Relaxed structures: AgRhSnS4

In AgRhSnS4, every Sn atom was replaced by Ge or Pb. Each began in the structure of AgRhSnS4, and the atoms and the lattice relaxed within its symmetry.

AgRhSnS4 (Imma), relaxed in PBEsol:
{"group": "Imma", "cell": {"a": 7.266, "b": 7.372, "c": 10.336}, "sites": [["Ag", "4e", 0, 0.25, 0.3624], ["Rh", "4d", 0.25, 0.25, 0.75], ["S", "8h", 0, 0.0412, 0.7551], ["S", "8i", 0.2445, 0.25, 0.9785], ["Sn", "4a", 0, 0, 0]]}

AgRhPbS4 (Imma), relaxed in PBEsol:
{"group": "Imma", "cell": {"a": 7.292, "b": 7.49, "c": 10.59}, "sites": [["Ag", "4e", 0, 0.25, 0.6377], ["Pb", "4a", 0, 0, 0], ["Rh", "4c", 0.25, 0.25, 0.25], ["S", "8h", 0, 0.0437, 0.2493], ["S", "8i", 0.2442, 0.25, 0.4724]]}

AgRhGeS4 (Imma), held on the lattice of AgRhSnS4, relaxed in r2SCAN:
{"group": "Imma", "cell": {"a": 7.309, "b": 7.469, "c": 10.41}, "sites": [["Ag", "4e", 0, 0.25, 0.3646], ["Ge", "4a", 0, 0, 0], ["Rh", "4d", 0.25, 0.25, 0.75], ["S", "8h", 0, 0.0384, 0.7651], ["S", "8i", 0.2293, 0.25, 0.9817]]}

AgRhGeS4 (Imma), held on the lattice of AgRhSnS4, relaxed in PBEsol:
{"group": "Imma", "cell": {"a": 7.266, "b": 7.372, "c": 10.336}, "sites": [["Ag", "4e", 0, 0.25, 0.3674], ["Ge", "4a", 0, 0, 0], ["Rh", "4d", 0.25, 0.25, 0.75], ["S", "8h", 0, 0.0387, 0.7636], ["S", "8i", 0.2309, 0.25, 0.9807]]}
